Relaxed surfaces of FeGe (P213)

Miller indices refer to the conventional cell with roughly a = 4.7 Å. A slab's termination, or an adsorbate's site, needn't be the most stable one. Unless it was free, the lattice is the bulk crystal's, which may come from another functional.

A (110) slab (48 Fe and 48 Ge atoms, net moment 2.2 μB), relaxed in r2SCAN:
96
Lattice="8.1801 0 0 0.2748 11.4676 0 0 0 27.2081" pbc="T T F"
Ge 0.888 0.574 7.607
Ge 6.433 4.397 7.607
Ge 3.798 8.219 7.607
Ge 6.636 0.387 8.375
Ge 4.001 4.21 8.375
Ge 1.366 8.032 8.375
Fe 7.735 2.478 8.644
Fe 5.1 6.301 8.644
Fe 2.465 10.124 8.644
Fe 4.928 2.076 9.294
Fe 2.293 5.898 9.294
Fe 7.838 9.721 9.294
Ge 2.926 0.822 9.512
Fe 2.177 3.191 9.522
Ge 0.291 4.644 9.512
Fe 7.722 7.013 9.522
Ge 5.836 8.467 9.512
Fe 5.086 10.836 9.522
Fe 0.624 0.769 10.148
Fe 6.169 4.591 10.148
Fe 3.534 8.414 10.148
Ge 6.764 2.296 10.883
Ge 4.129 6.118 10.883
Ge 1.494 9.941 10.883
Ge 4.141 3.3 11.221
Ge 1.506 7.122 11.221
Ge 7.051 10.945 11.221
Ge 1.384 2.428 11.775
Ge 6.929 6.25 11.775
Ge 4.294 10.073 11.775
Fe 4.872 0.862 12.021
Fe 2.237 4.685 12.021
Fe 7.782 8.507 12.021
Fe 1.988 0.213 12.665
Fe 7.533 4.035 12.665
Fe 4.898 7.858 12.665
Fe 7.715 1.177 12.819
Fe 5.08 4.999 12.819
Fe 2.445 8.822 12.819
Fe 3.42 2.674 13.481
Fe 0.785 6.496 13.481
Fe 6.33 10.319 13.481
Ge 5.832 2.607 13.675
Ge 3.197 6.43 13.675
Ge 0.562 10.252 13.675
Ge 3.97 0.367 14.23
Ge 1.335 4.19 14.23
Ge 6.88 8.012 14.23
Ge 1.426 1.43 14.648
Ge 6.971 5.252 14.648
Ge 4.336 9.075 14.648
Ge 6.817 0.5 15.193
Ge 4.182 4.322 15.193
Ge 1.546 8.145 15.193
Fe 7.657 2.745 15.368
Fe 5.022 6.568 15.368
Fe 2.387 10.39 15.368
Fe 4.836 2.105 16.034
Fe 2.201 5.928 16.034
Fe 7.746 9.751 16.034
Fe 2.28 3.162 16.19
Fe 7.825 6.985 16.19
Fe 5.19 10.807 16.19
Fe 0.675 0.831 16.898
Fe 6.22 4.654 16.898
Fe 3.585 8.476 16.898
Ge 3.069 0.72 17.05
Ge 0.433 4.542 17.05
Ge 5.978 8.365 17.05
Ge 6.736 2.332 17.602
Ge 4.1 6.154 17.602
Ge 1.465 9.977 17.602
Ge 4.186 3.358 17.982
Ge 1.551 7.181 17.982
Ge 7.096 11.003 17.982
Fe 4.882 0.89 18.675
Fe 2.247 4.712 18.675
Fe 7.792 8.535 18.675
Ge 1.44 2.379 18.808
Ge 6.985 6.201 18.808
Ge 4.35 10.024 18.808
Fe 2.146 0.112 19.463
Fe 7.691 3.935 19.463
Fe 5.056 7.757 19.463
Fe 7.608 1.248 19.561
Fe 4.973 5.071 19.561
Fe 2.338 8.893 19.561
Fe 3.479 2.546 20.177
Fe 0.844 6.368 20.177
Fe 6.389 10.191 20.177
Ge 5.825 2.749 20.516
Ge 3.19 6.572 20.516
Ge 0.555 10.395 20.516
Ge 4.308 0.387 21.035
Ge 1.672 4.209 21.035
Ge 7.217 8.032 21.035
